Relaxed structures from a DFT study of these cases:
- a 2-atom Mo cluster on bare α-MoO3(010)
- a single Mo adatom on bare α-MoO3(010)
- a 3-atom Mo cluster on bare α-MoO3(010)
- a 4-atom Mo cluster on bare α-MoO3(010)
- a 5-atom Mo cluster on bare α-MoO3(010)
- a 6-atom Mo cluster on bare α-MoO3(010)

They can include metastable forms and reference structures, such as a clean host or a free molecule. Learned potentials proposed many of the starting structures, and made any amorphous part.

A slab (Mo22O54), relaxed in rev-vdW-DF2 with the first 27 atoms held:
76
Lattice="11.0355 0 0 0 11.7096 0 0 0 24.7" pbc="T T F"
O 2.754 3.767 2
O 6.432 3.767 2
O 10.111 3.767 2
O 2.754 7.671 2
O 6.432 7.671 2
O 10.111 7.671 2
O 2.754 11.574 2
O 6.432 11.574 2
O 10.111 11.574 2
Mo 2.754 3.602 3.657
Mo 6.432 3.602 3.657
Mo 10.111 3.602 3.657
Mo 2.754 7.505 3.657
Mo 6.432 7.505 3.657
Mo 10.111 7.505 3.657
Mo 2.754 11.408 3.657
Mo 6.432 11.408 3.657
Mo 10.111 11.408 3.657
O 2.754 1.868 3.876
O 6.432 1.868 3.876
O 10.111 1.868 3.876
O 2.754 5.771 3.876
O 6.432 5.771 3.876
O 10.111 5.771 3.876
O 2.754 9.674 3.876
O 6.432 9.674 3.876
O 10.111 9.674 3.876
O 0.922 3.858 4.229
O 4.589 3.863 4.23
O 8.275 3.879 4.21
O 8.291 7.796 4.167
O 8.27 11.599 4.236
O 0.898 7.763 4.301
O 4.612 7.788 4.261
O 0.918 11.675 4.275
O 4.604 11.676 4.313
O 2.765 7.752 5.821
O 2.749 0.195 5.953
O 6.535 7.444 5.978
O 2.775 3.818 6.132
O 10.113 3.871 6.099
O 6.439 3.966 6.091
Mo 6.491 9.513 6.06
O 6.468 11.627 6.129
O 10.129 11.687 6.128
O 8.229 2.001 6.304
O 10.078 7.868 6.289
O 4.446 9.841 6.253
O 1.102 9.809 6.442
Mo 4.532 0.291 6.484
O 4.74 2.022 6.514
O 0.944 5.816 6.495
O 4.504 5.822 6.493
Mo 4.585 7.757 6.508
Mo 0.947 0.159 6.599
O 0.86 1.965 6.574
O 8.391 5.825 6.637
Mo 0.972 7.729 6.552
Mo 8.375 0.272 6.745
Mo 0.916 3.943 6.718
Mo 4.593 4.047 6.698
Mo 8.292 3.997 6.683
O 8.198 9.841 6.769
Mo 8.283 7.729 6.922
Mo 4.267 9.461 8.238
O 4.399 11.54 8.209
O 8.285 3.763 8.347
Mo 1.418 9.476 8.315
O 1.14 11.574 8.35
O 8.446 0.344 8.423
O 0.941 3.927 8.401
O 4.574 3.941 8.383
Mo 2.82 7.521 8.541
O 4.822 7.568 8.543
O 0.809 7.622 8.631
O 8.132 7.731 8.593

A slab (Mo22O54, net moment 2 μB), relaxed in PBEsol with the first 27 atoms held:
76
Lattice="11.0355 0 0 0 11.7096 0 0 0 24.7" pbc="T T F"
O 2.754 3.767 2
O 6.432 3.767 2
O 10.111 3.767 2
O 2.754 7.671 2
O 6.432 7.671 2
O 10.111 7.671 2
O 2.754 11.574 2
O 6.432 11.574 2
O 10.111 11.574 2
Mo 2.754 3.602 3.657
Mo 6.432 3.602 3.657
Mo 10.111 3.602 3.657
Mo 2.754 7.505 3.657
Mo 6.432 7.505 3.657
Mo 10.111 7.505 3.657
Mo 2.754 11.408 3.657
Mo 6.432 11.408 3.657
Mo 10.111 11.408 3.657
O 2.754 1.868 3.876
O 6.432 1.868 3.876
O 10.111 1.868 3.876
O 2.754 5.771 3.876
O 6.432 5.771 3.876
O 10.111 5.771 3.876
O 2.754 9.674 3.876
O 6.432 9.674 3.876
O 10.111 9.674 3.876
O 8.258 3.814 4.246
O 0.915 3.867 4.205
O 0.918 7.755 4.207
O 0.917 11.652 4.207
O 4.604 3.812 4.259
O 4.574 7.732 4.312
O 8.288 7.732 4.304
O 4.588 11.659 4.294
O 8.276 11.661 4.283
O 6.434 7.766 5.773
O 6.44 0.103 5.931
O 2.707 3.811 6.077
O 10.148 3.808 6.07
O 2.761 11.657 6.081
O 10.097 11.659 6.066
O 2.723 7.838 6.194
O 10.145 7.842 6.163
O 6.434 3.819 6.251
O 4.443 5.725 6.277
O 8.447 5.73 6.262
O 4.744 9.751 6.348
O 8.124 9.757 6.344
O 0.911 1.956 6.389
Mo 6.444 5.819 6.449
Mo 4.605 0.07 6.503
Mo 8.261 0.087 6.504
O 0.909 5.888 6.481
Mo 4.6 7.738 6.498
Mo 8.272 7.744 6.49
O 0.911 9.799 6.468
Mo 0.915 0.194 6.611
O 4.52 1.886 6.635
O 8.343 1.895 6.647
Mo 0.908 4.106 6.628
Mo 0.914 8.035 6.719
Mo 4.469 3.797 6.778
Mo 8.39 3.824 6.798
Mo 5.21 9.442 8.2
Mo 7.676 9.445 8.197
O 0.907 0.083 8.285
O 0.906 3.913 8.293
O 4.792 11.405 8.274
O 8.086 11.41 8.274
O 4.405 3.912 8.444
O 0.899 7.916 8.393
O 8.478 3.926 8.463
Mo 6.444 6.983 8.489
O 4.583 7.608 8.644
O 8.306 7.61 8.635

A slab (Mo22O54, net moment 2 μB), relaxed in rev-vdW-DF2 with the first 27 atoms held:
76
Lattice="11.0355 0 0 0 11.7096 0 0 0 24.7" pbc="T T F"
O 2.754 3.767 2
O 6.432 3.767 2
O 10.111 3.767 2
O 2.754 7.671 2
O 6.432 7.671 2
O 10.111 7.671 2
O 2.754 11.574 2
O 6.432 11.574 2
O 10.111 11.574 2
Mo 2.754 3.602 3.657
Mo 6.432 3.602 3.657
Mo 10.111 3.602 3.657
Mo 2.754 7.505 3.657
Mo 6.432 7.505 3.657
Mo 10.111 7.505 3.657
Mo 2.754 11.408 3.657
Mo 6.432 11.408 3.657
Mo 10.111 11.408 3.657
O 2.754 1.868 3.876
O 6.432 1.868 3.876
O 10.111 1.868 3.876
O 2.754 5.771 3.876
O 6.432 5.771 3.876
O 10.111 5.771 3.876
O 2.754 9.674 3.876
O 6.432 9.674 3.876
O 10.111 9.674 3.876
O 8.26 3.824 4.25
O 0.915 3.878 4.224
O 0.916 7.764 4.222
O 0.915 11.658 4.22
O 4.603 3.822 4.258
O 4.571 7.746 4.325
O 8.293 7.748 4.322
O 4.588 11.667 4.31
O 8.277 11.669 4.308
O 6.434 7.728 5.801
O 6.436 0.117 5.966
O 2.706 3.812 6.122
O 10.151 3.811 6.121
O 2.763 11.644 6.115
O 10.098 11.645 6.112
O 2.719 7.852 6.243
O 10.148 7.856 6.231
O 6.434 3.771 6.311
O 4.431 5.723 6.269
O 8.449 5.728 6.259
O 0.911 1.951 6.419
O 4.764 9.757 6.404
O 8.103 9.762 6.402
Mo 6.44 5.773 6.484
O 0.91 5.902 6.543
Mo 4.598 7.74 6.544
Mo 8.272 7.746 6.541
O 0.913 9.805 6.54
Mo 4.606 0.084 6.56
Mo 8.263 0.097 6.558
Mo 0.919 0.19 6.68
O 4.503 1.899 6.713
O 8.359 1.904 6.72
Mo 0.909 4.11 6.687
Mo 0.915 8.03 6.811
Mo 4.464 3.827 6.887
Mo 8.394 3.847 6.899
Mo 5.199 9.427 8.278
Mo 7.677 9.431 8.276
O 4.787 11.413 8.337
O 8.083 11.416 8.333
O 0.922 0.112 8.365
O 0.91 3.909 8.359
Mo 6.441 6.944 8.539
O 0.91 7.926 8.495
O 4.336 3.946 8.555
O 8.533 3.96 8.566
O 4.568 7.571 8.696
O 8.312 7.576 8.692

A slab (Mo23O54), relaxed in r2SCAN+rVV10 with the first 27 atoms held:
77
Lattice="11.0355 0 0 0 11.7096 0 0 0 24.7" pbc="T T F"
O 2.754 3.767 2
O 6.432 3.767 2
O 10.111 3.767 2
O 2.754 7.671 2
O 6.432 7.671 2
O 10.111 7.671 2
O 2.754 11.574 2
O 6.432 11.574 2
O 10.111 11.574 2
Mo 2.754 3.602 3.657
Mo 6.432 3.602 3.657
Mo 10.111 3.602 3.657
Mo 2.754 7.505 3.657
Mo 6.432 7.505 3.657
Mo 10.111 7.505 3.657
Mo 2.754 11.408 3.657
Mo 6.432 11.408 3.657
Mo 10.111 11.408 3.657
O 2.754 1.868 3.876
O 6.432 1.868 3.876
O 10.111 1.868 3.876
O 2.754 5.771 3.876
O 6.432 5.771 3.876
O 10.111 5.771 3.876
O 2.754 9.674 3.876
O 6.432 9.674 3.876
O 10.111 9.674 3.876
O 0.914 11.651 4.131
O 0.909 3.854 4.208
O 0.915 7.757 4.217
O 8.282 3.834 4.285
O 4.578 3.879 4.263
O 4.594 7.769 4.286
O 8.277 7.765 4.294
O 4.628 11.618 4.369
O 8.239 11.619 4.358
O 6.397 3.677 5.815
O 6.46 7.96 5.938
O 2.652 11.571 6.011
O 10.203 11.644 6.025
O 10.137 3.947 6.148
O 2.712 4.016 6.056
O 10.085 7.745 6.079
O 2.769 7.818 6.091
O 4.247 1.954 6.322
O 4.803 5.898 6.33
O 6.478 0.16 6.39
O 8.454 1.9 6.416
O 0.967 1.977 6.437
Mo 4.611 3.938 6.413
O 8.036 5.828 6.395
O 0.903 5.936 6.447
O 0.865 9.774 6.44
Mo 8.202 3.785 6.504
Mo 4.627 7.925 6.498
Mo 8.27 7.973 6.516
Mo 4.516 11.617 6.511
Mo 8.434 0.091 6.597
Mo 0.897 4.164 6.648
Mo 0.929 8.009 6.636
O 4.602 9.734 6.569
O 8.357 9.755 6.631
Mo 0.947 0.213 6.662
Mo 4.149 1.752 8.22
Mo 7.594 5.503 8.234
Mo 5.154 5.604 8.235
O 8.073 7.524 8.247
O 1.02 0.104 8.339
Mo 6.157 0.4 8.333
O 0.986 3.983 8.32
O 4.782 7.585 8.278
O 0.955 7.88 8.305
O 8.182 0.115 8.389
Mo 6.253 3.131 8.477
O 8.216 3.631 8.596
O 4.331 3.821 8.637
O 4.247 11.542 8.623

A slab (Mo23O54), relaxed in r2SCAN+rVV10 with the first 27 atoms held:
77
Lattice="11.0355 0 0 0 11.7096 0 0 0 24.7" pbc="T T F"
O 2.754 3.767 2
O 6.432 3.767 2
O 10.111 3.767 2
O 2.754 7.671 2
O 6.432 7.671 2
O 10.111 7.671 2
O 2.754 11.574 2
O 6.432 11.574 2
O 10.111 11.574 2
Mo 2.754 3.602 3.657
Mo 6.432 3.602 3.657
Mo 10.111 3.602 3.657
Mo 2.754 7.505 3.657
Mo 6.432 7.505 3.657
Mo 10.111 7.505 3.657
Mo 2.754 11.408 3.657
Mo 6.432 11.408 3.657
Mo 10.111 11.408 3.657
O 2.754 1.868 3.876
O 6.432 1.868 3.876
O 10.111 1.868 3.876
O 2.754 5.771 3.876
O 6.432 5.771 3.876
O 10.111 5.771 3.876
O 2.754 9.674 3.876
O 6.432 9.674 3.876
O 10.111 9.674 3.876
O 4.594 3.901 4.148
O 8.266 3.901 4.138
O 0.903 3.894 4.218
O 4.594 7.804 4.248
O 8.277 7.789 4.197
O 8.276 11.684 4.2
O 0.919 7.808 4.252
O 0.917 11.64 4.26
O 4.594 11.647 4.256
O 2.747 3.926 5.817
O 10.034 3.9 5.943
O 6.459 3.862 6.005
O 2.772 7.903 6.001
O 2.767 11.593 6.017
O 6.424 7.845 6.054
O 10.142 7.847 6.101
O 6.418 11.698 6.065
O 10.147 11.691 6.11
O 0.952 1.928 6.408
O 8.279 1.972 6.373
Mo 0.91 3.909 6.39
Mo 4.542 3.924 6.416
O 0.923 5.885 6.414
O 8.261 5.927 6.386
O 8.277 9.815 6.377
O 4.527 1.944 6.469
O 4.578 5.889 6.467
Mo 8.279 0.212 6.608
Mo 8.256 4.152 6.579
Mo 0.953 7.869 6.612
Mo 4.598 7.906 6.598
Mo 8.283 8.042 6.606
Mo 4.592 11.645 6.608
Mo 0.948 11.656 6.624
O 0.917 9.761 6.769
O 4.622 9.768 6.753
O 8.25 3.978 8.248
O 8.254 0.093 8.276
O 0.282 3.925 8.265
O 4.499 7.446 8.347
O 8.261 7.916 8.273
O 1.225 0.369 8.374
O 4.503 0.393 8.359
Mo 1.623 2.383 8.392
Mo 4.086 2.399 8.374
Mo 4.105 5.433 8.368
Mo 1.635 5.451 8.391
O 1.241 7.457 8.367
O 4.371 3.918 9.721
Mo 2.491 3.924 10.152

A slab (Mo23O54, net moment 2 μB), relaxed in r2SCAN+rVV10 with the first 27 atoms held:
77
Lattice="11.0355 0 0 0 11.7096 0 0 0 24.7" pbc="T T F"
O 2.754 3.767 2
O 6.432 3.767 2
O 10.111 3.767 2
O 2.754 7.671 2
O 6.432 7.671 2
O 10.111 7.671 2
O 2.754 11.574 2
O 6.432 11.574 2
O 10.111 11.574 2
Mo 2.754 3.602 3.657
Mo 6.432 3.602 3.657
Mo 10.111 3.602 3.657
Mo 2.754 7.505 3.657
Mo 6.432 7.505 3.657
Mo 10.111 7.505 3.657
Mo 2.754 11.408 3.657
Mo 6.432 11.408 3.657
Mo 10.111 11.408 3.657
O 2.754 1.868 3.876
O 6.432 1.868 3.876
O 10.111 1.868 3.876
O 2.754 5.771 3.876
O 6.432 5.771 3.876
O 10.111 5.771 3.876
O 2.754 9.674 3.876
O 6.432 9.674 3.876
O 10.111 9.674 3.876
O 0.913 11.648 4.138
O 0.914 3.838 4.229
O 0.907 7.766 4.207
O 4.593 3.808 4.296
O 8.277 3.813 4.301
O 4.575 7.72 4.27
O 8.288 7.757 4.287
O 8.242 11.657 4.349
O 4.63 11.662 4.354
O 6.391 8.019 5.77
O 10.208 0.001 6.019
O 2.662 0.094 5.984
O 6.461 3.692 5.97
O 2.779 3.884 6.117
O 10.074 3.931 6.097
O 2.71 7.622 6.099
O 10.131 7.697 6.185
O 4.835 5.758 6.333
O 4.239 9.7 6.313
O 8.009 5.843 6.402
O 0.9 5.852 6.397
Mo 4.613 7.716 6.405
O 8.466 9.759 6.414
O 6.479 11.474 6.374
Mo 4.519 0.03 6.491
O 0.874 2.014 6.484
Mo 4.624 3.731 6.517
Mo 8.274 3.693 6.538
Mo 8.181 7.885 6.502
O 0.969 9.756 6.46
O 4.595 1.923 6.557
O 8.364 1.908 6.629
Mo 0.93 4.093 6.639
Mo 8.443 11.574 6.587
Mo 0.947 0.232 6.669
Mo 0.892 7.982 6.666
Mo 5.155 6.066 8.24
Mo 7.595 6.17 8.243
Mo 4.147 9.918 8.207
O 1.015 0.036 8.336
O 0.947 4.001 8.311
O 4.776 4.081 8.293
O 8.082 4.143 8.263
O 0.983 7.832 8.341
Mo 6.16 11.265 8.32
O 8.174 11.553 8.38
Mo 6.26 8.534 8.464
O 4.246 0.128 8.603
O 4.336 7.851 8.626
O 8.216 8.042 8.593

A slab (Mo23O54, net moment 2 μB), relaxed in r2SCAN+rVV10 with the first 27 atoms held:
77
Lattice="11.0355 0 0 0 11.7096 0 0 0 24.7" pbc="T T F"
O 2.754 3.767 2
O 6.432 3.767 2
O 10.111 3.767 2
O 2.754 7.671 2
O 6.432 7.671 2
O 10.111 7.671 2
O 2.754 11.574 2
O 6.432 11.574 2
O 10.111 11.574 2
Mo 2.754 3.602 3.657
Mo 6.432 3.602 3.657
Mo 10.111 3.602 3.657
Mo 2.754 7.505 3.657
Mo 6.432 7.505 3.657
Mo 10.111 7.505 3.657
Mo 2.754 11.408 3.657
Mo 6.432 11.408 3.657
Mo 10.111 11.408 3.657
O 2.754 1.868 3.876
O 6.432 1.868 3.876
O 10.111 1.868 3.876
O 2.754 5.771 3.876
O 6.432 5.771 3.876
O 10.111 5.771 3.876
O 2.754 9.674 3.876
O 6.432 9.674 3.876
O 10.111 9.674 3.876
O 8.269 11.656 4.246
O 0.91 3.838 4.28
O 8.253 3.845 4.26
O 4.62 3.859 4.267
O 4.604 7.738 4.269
O 0.911 7.759 4.268
O 8.263 7.773 4.287
O 0.894 11.592 4.277
O 4.615 11.62 4.256
O 10.045 3.743 5.945
O 2.806 3.934 5.855
O 2.786 11.633 5.874
O 10.111 7.943 5.962
O 0.758 1.821 6.085
O 6.456 7.742 6.118
O 2.721 7.75 6.057
O 4.679 1.931 6.186
O 6.467 3.942 6.175
O 10.04 11.526 6.219
O 6.442 11.632 6.168
Mo 2.732 1.92 6.332
O 0.756 5.817 6.414
O 8.446 5.864 6.398
Mo 0.881 3.806 6.514
Mo 0.92 7.86 6.547
Mo 8.283 7.972 6.521
O 8.263 1.891 6.556
Mo 8.341 3.84 6.599
Mo 4.655 4.014 6.628
O 4.604 5.804 6.569
O 8.181 9.733 6.582
O 4.59 9.764 6.595
Mo 4.582 7.797 6.669
O 1.027 9.755 6.719
Mo 0.904 11.603 6.663
Mo 4.642 11.571 6.68
Mo 8.273 0.087 6.77
Mo 0.231 5.53 8.284
Mo 8.99 5.603 8.259
O 0.758 7.521 8.308
O 8.47 7.605 8.266
O 4.493 7.77 8.333
O 0.658 0.315 8.448
O 4.464 3.753 8.409
O 8.24 11.667 8.434
O 4.546 0.135 8.46
Mo 2.594 0.79 8.531
Mo 2.542 3.091 8.525
O 8.318 3.762 8.467
O 0.579 3.54 8.598

A slab (Mo23O54, net moment 1.5 μB), relaxed in PBEsol with the first 27 atoms held:
77
Lattice="11.0355 0 0 0 11.7096 0 0 0 24.7" pbc="T T F"
O 2.754 3.767 2
O 6.432 3.767 2
O 10.111 3.767 2
O 2.754 7.671 2
O 6.432 7.671 2
O 10.111 7.671 2
O 2.754 11.574 2
O 6.432 11.574 2
O 10.111 11.574 2
Mo 2.754 3.602 3.657
Mo 6.432 3.602 3.657
Mo 10.111 3.602 3.657
Mo 2.754 7.505 3.657
Mo 6.432 7.505 3.657
Mo 10.111 7.505 3.657
Mo 2.754 11.408 3.657
Mo 6.432 11.408 3.657
Mo 10.111 11.408 3.657
O 2.754 1.868 3.876
O 6.432 1.868 3.876
O 10.111 1.868 3.876
O 2.754 5.771 3.876
O 6.432 5.771 3.876
O 10.111 5.771 3.876
O 2.754 9.674 3.876
O 6.432 9.674 3.876
O 10.111 9.674 3.876
O 0.913 11.634 4.141
O 0.915 3.826 4.232
O 0.908 7.751 4.212
O 4.594 3.793 4.301
O 8.275 3.795 4.31
O 4.577 7.71 4.278
O 8.286 7.747 4.29
O 8.24 11.648 4.35
O 4.63 11.658 4.361
O 6.397 8.017 5.763
O 2.673 0.076 5.991
O 6.45 3.679 5.967
O 10.198 11.708 6.043
O 2.792 3.888 6.128
O 10.073 3.912 6.11
O 2.723 7.619 6.116
O 10.121 7.697 6.198
O 4.85 5.749 6.33
O 4.271 9.691 6.297
O 0.902 5.839 6.417
O 8.002 5.829 6.386
Mo 4.617 7.704 6.394
O 8.45 9.75 6.407
O 6.476 11.476 6.371
Mo 4.52 0.012 6.482
O 0.892 1.998 6.479
Mo 4.626 3.72 6.511
Mo 8.27 3.676 6.523
Mo 8.186 7.865 6.485
O 0.964 9.744 6.478
O 4.589 1.911 6.571
O 8.348 1.879 6.628
Mo 0.925 4.061 6.634
Mo 8.424 11.565 6.572
Mo 0.945 0.201 6.67
Mo 0.893 7.954 6.669
Mo 5.167 6.042 8.229
Mo 7.615 6.137 8.226
Mo 4.189 9.859 8.187
O 1.004 0.031 8.342
O 0.934 3.964 8.309
O 4.788 4.077 8.299
O 8.074 4.138 8.257
O 0.975 7.809 8.347
Mo 6.192 11.228 8.301
Mo 6.309 8.476 8.445
O 8.175 11.51 8.39
O 4.27 0.061 8.594
O 4.394 7.829 8.639
O 8.244 8.006 8.573

A slab (Mo23O54, net moment 1.8 μB), relaxed in rev-vdW-DF2 with the first 27 atoms held:
77
Lattice="11.0355 0 0 0 11.7096 0 0 0 24.7" pbc="T T F"
O 2.754 3.767 2
O 6.432 3.767 2
O 10.111 3.767 2
O 2.754 7.671 2
O 6.432 7.671 2
O 10.111 7.671 2
O 2.754 11.574 2
O 6.432 11.574 2
O 10.111 11.574 2
Mo 2.754 3.602 3.657
Mo 6.432 3.602 3.657
Mo 10.111 3.602 3.657
Mo 2.754 7.505 3.657
Mo 6.432 7.505 3.657
Mo 10.111 7.505 3.657
Mo 2.754 11.408 3.657
Mo 6.432 11.408 3.657
Mo 10.111 11.408 3.657
O 2.754 1.868 3.876
O 6.432 1.868 3.876
O 10.111 1.868 3.876
O 2.754 5.771 3.876
O 6.432 5.771 3.876
O 10.111 5.771 3.876
O 2.754 9.674 3.876
O 6.432 9.674 3.876
O 10.111 9.674 3.876
O 0.915 11.641 4.141
O 0.916 3.835 4.248
O 0.912 7.76 4.224
O 4.592 3.805 4.312
O 8.276 3.804 4.317
O 4.572 7.718 4.305
O 8.286 7.75 4.305
O 4.63 11.659 4.385
O 8.238 11.653 4.364
O 6.397 8.021 5.8
O 2.661 0.082 6.024
O 6.452 3.677 5.995
O 10.207 0 6.064
O 10.075 3.925 6.143
O 2.793 3.898 6.165
O 2.718 7.606 6.184
O 10.119 7.688 6.243
O 4.865 5.752 6.382
O 7.998 5.83 6.444
O 4.254 9.694 6.359
O 8.459 9.756 6.445
O 6.477 11.478 6.423
Mo 4.513 0.015 6.526
O 0.888 2.005 6.533
O 0.899 5.843 6.47
Mo 4.615 7.71 6.45
Mo 8.181 7.876 6.541
O 0.968 9.742 6.54
O 4.587 1.915 6.599
Mo 4.628 3.726 6.556
Mo 8.273 3.692 6.574
Mo 8.434 11.585 6.622
Mo 0.943 0.197 6.742
O 8.355 1.882 6.667
Mo 0.926 4.056 6.703
Mo 0.888 7.943 6.751
O 8.078 4.124 8.325
Mo 5.161 6.044 8.303
Mo 7.615 6.143 8.303
Mo 4.162 9.884 8.267
O 1.001 0.039 8.424
O 0.94 3.974 8.386
O 4.788 4.059 8.355
O 0.948 7.81 8.439
Mo 6.185 11.255 8.372
O 8.189 11.522 8.447
Mo 6.296 8.504 8.53
O 8.249 8.027 8.636
O 4.25 0.1 8.653
O 4.372 7.835 8.716

A slab (Mo23O54, net moment 1.9 μB), relaxed in PBEsol with the first 27 atoms held:
77
Lattice="11.0355 0 0 0 11.7096 0 0 0 24.7" pbc="T T F"
O 2.754 3.767 2
O 6.432 3.767 2
O 10.111 3.767 2
O 2.754 7.671 2
O 6.432 7.671 2
O 10.111 7.671 2
O 2.754 11.574 2
O 6.432 11.574 2
O 10.111 11.574 2
Mo 2.754 3.602 3.657
Mo 6.432 3.602 3.657
Mo 10.111 3.602 3.657
Mo 2.754 7.505 3.657
Mo 6.432 7.505 3.657
Mo 10.111 7.505 3.657
Mo 2.754 11.408 3.657
Mo 6.432 11.408 3.657
Mo 10.111 11.408 3.657
O 2.754 1.868 3.876
O 6.432 1.868 3.876
O 10.111 1.868 3.876
O 2.754 5.771 3.876
O 6.432 5.771 3.876
O 10.111 5.771 3.876
O 2.754 9.674 3.876
O 6.432 9.674 3.876
O 10.111 9.674 3.876
O 4.609 3.855 4.246
O 8.271 11.644 4.24
O 0.915 3.841 4.284
O 8.256 3.82 4.261
O 4.598 7.732 4.262
O 0.916 7.76 4.279
O 8.266 7.763 4.285
O 0.897 11.592 4.271
O 4.611 11.615 4.258
O 2.797 3.934 5.824
O 2.774 11.644 5.844
O 10.057 3.753 5.94
O 10.122 7.944 5.96
O 0.772 1.832 6.113
O 6.439 7.741 6.124
O 2.728 7.759 6.068
O 4.689 1.934 6.163
O 6.466 3.954 6.202
O 10.066 11.535 6.23
O 6.443 11.623 6.185
Mo 2.752 1.925 6.312
O 0.769 5.828 6.388
O 8.45 5.853 6.382
Mo 0.883 3.824 6.484
Mo 0.908 7.866 6.534
Mo 8.282 7.93 6.521
O 8.274 1.877 6.596
Mo 8.327 3.791 6.602
Mo 4.624 4.005 6.637
O 4.571 5.801 6.601
O 8.196 9.714 6.581
O 4.568 9.764 6.598
Mo 0.909 11.607 6.643
Mo 4.627 11.578 6.65
Mo 4.573 7.8 6.661
O 1.016 9.742 6.714
Mo 8.273 0.032 6.781
Mo 8.999 5.609 8.232
Mo 0.259 5.555 8.254
O 0.795 7.518 8.301
O 8.467 7.584 8.28
O 4.501 7.781 8.332
O 4.506 3.704 8.442
O 8.261 11.62 8.449
O 4.582 0.175 8.452
O 0.75 0.293 8.452
Mo 2.664 0.774 8.489
Mo 2.597 3.13 8.479
O 8.345 3.783 8.477
O 0.652 3.598 8.585

A slab (Mo23O54, net moment 1.9 μB), relaxed in rev-vdW-DF2 with the first 27 atoms held:
77
Lattice="11.0355 0 0 0 11.7096 0 0 0 24.7" pbc="T T F"
O 2.754 3.767 2
O 6.432 3.767 2
O 10.111 3.767 2
O 2.754 7.671 2
O 6.432 7.671 2
O 10.111 7.671 2
O 2.754 11.574 2
O 6.432 11.574 2
O 10.111 11.574 2
Mo 2.754 3.602 3.657
Mo 6.432 3.602 3.657
Mo 10.111 3.602 3.657
Mo 2.754 7.505 3.657
Mo 6.432 7.505 3.657
Mo 10.111 7.505 3.657
Mo 2.754 11.408 3.657
Mo 6.432 11.408 3.657
Mo 10.111 11.408 3.657
O 2.754 1.868 3.876
O 6.432 1.868 3.876
O 10.111 1.868 3.876
O 2.754 5.771 3.876
O 6.432 5.771 3.876
O 10.111 5.771 3.876
O 2.754 9.674 3.876
O 6.432 9.674 3.876
O 10.111 9.674 3.876
O 8.272 11.652 4.25
O 0.914 3.847 4.298
O 8.255 3.832 4.277
O 4.611 3.864 4.255
O 4.598 7.739 4.27
O 0.916 7.764 4.298
O 8.265 7.766 4.305
O 0.897 11.598 4.289
O 4.611 11.624 4.267
O 2.802 3.925 5.871
O 2.779 11.638 5.889
O 10.051 3.752 5.975
O 10.121 7.949 6.008
O 0.772 1.828 6.139
O 2.731 7.746 6.108
O 4.696 1.936 6.2
O 6.433 7.723 6.171
O 6.447 11.625 6.221
O 6.47 3.958 6.251
O 10.06 11.522 6.277
Mo 2.752 1.92 6.37
O 0.763 5.827 6.446
O 8.454 5.853 6.448
Mo 0.877 3.823 6.537
O 8.272 1.867 6.641
Mo 0.91 7.857 6.592
Mo 8.278 7.925 6.579
O 8.179 9.717 6.627
O 4.572 9.758 6.642
Mo 8.329 3.785 6.665
Mo 4.631 3.999 6.71
O 4.567 5.799 6.668
Mo 4.57 7.795 6.74
Mo 0.902 11.599 6.704
Mo 4.635 11.577 6.713
O 1.028 9.741 6.766
Mo 8.271 0.02 6.857
Mo 0.256 5.548 8.334
Mo 8.994 5.601 8.316
O 8.458 7.601 8.347
O 0.804 7.529 8.373
O 4.493 7.79 8.419
O 4.598 0.167 8.516
O 0.721 0.293 8.513
O 4.529 3.695 8.518
O 8.345 3.756 8.548
O 8.259 11.62 8.534
Mo 2.655 0.778 8.574
Mo 2.592 3.119 8.562
O 0.622 3.56 8.635

A slab (Mo24O54), relaxed in r2SCAN+rVV10 with the first 27 atoms held:
78
Lattice="11.0355 0 0 0 11.7096 0 0 0 24.7" pbc="T T F"
O 2.754 3.767 2
O 6.432 3.767 2
O 10.111 3.767 2
O 2.754 7.671 2
O 6.432 7.671 2
O 10.111 7.671 2
O 2.754 11.574 2
O 6.432 11.574 2
O 10.111 11.574 2
Mo 2.754 3.602 3.657
Mo 6.432 3.602 3.657
Mo 10.111 3.602 3.657
Mo 2.754 7.505 3.657
Mo 6.432 7.505 3.657
Mo 10.111 7.505 3.657
Mo 2.754 11.408 3.657
Mo 6.432 11.408 3.657
Mo 10.111 11.408 3.657
O 2.754 1.868 3.876
O 6.432 1.868 3.876
O 10.111 1.868 3.876
O 2.754 5.771 3.876
O 6.432 5.771 3.876
O 10.111 5.771 3.876
O 2.754 9.674 3.876
O 6.432 9.674 3.876
O 10.111 9.674 3.876
O 8.273 3.851 4.104
O 8.261 7.747 4.225
O 8.257 11.676 4.172
O 4.573 3.89 4.334
O 0.915 7.695 4.28
O 4.596 7.732 4.307
O 0.905 11.637 4.269
O 4.599 11.681 4.282
O 0.954 3.812 4.384
O 2.744 0.119 5.856
O 10.019 3.813 6.011
O 6.566 3.914 5.974
O 2.749 7.573 5.998
O 10.017 11.667 6.026
O 10.124 7.809 6.07
O 6.416 7.864 6.112
O 6.438 11.62 6.056
O 2.768 4.002 6.332
O 1.072 9.622 6.332
Mo 4.698 4.071 6.419
O 8.302 5.93 6.435
O 8.3 9.791 6.383
Mo 0.858 11.575 6.406
Mo 4.563 0.054 6.468
O 4.73 2.041 6.491
O 8.216 1.972 6.468
Mo 0.853 3.876 6.544
Mo 0.915 7.601 6.515
Mo 4.574 7.759 6.534
O 4.391 9.782 6.463
Mo 8.233 0.221 6.647
O 0.798 5.787 6.586
O 4.723 5.898 6.587
Mo 8.274 8.038 6.612
O 0.969 1.871 6.658
Mo 8.293 4.161 6.659
Mo 1.474 9.97 8.247
O 8.234 0.035 8.317
Mo 1.979 1.166 8.257
O 8.258 3.998 8.332
O 8.297 7.921 8.284
O 1.098 7.951 8.281
O 4.283 8.143 8.308
Mo 3.851 10.108 8.335
Mo 4.377 1.746 8.41
O 0.36 3.837 8.49
Mo 2.526 3.841 8.543
O 4.533 3.764 8.454
O 0.414 11.571 8.498
O 5.072 11.648 8.595
Mo 1.006 2.692 9.848
